Relaxed crystal structures

Li2CuW2O8 (P-1), relaxed in HSE06:
{"group": "P-1", "cell": {"a": 5.021, "b": 5.44, "c": 5.905, "alpha": 71.52, "beta": 84.72, "gamma": 67.2}, "sites": [["Li", "2i", 0.435, 0.0837, 0.2221], ["Cu", "1a", 0, 0, 0], ["W", "2i", 0.2247, 0.5382, 0.6599], ["O", "2i", 0.1537, 0.2992, 0.4255], ["O", "2i", 0.2258, 0.2271, 0.9054], ["O", "2i", 0.2586, 0.7477, 0.8225], ["O", "2i", 0.36, 0.7197, 0.3605]]}
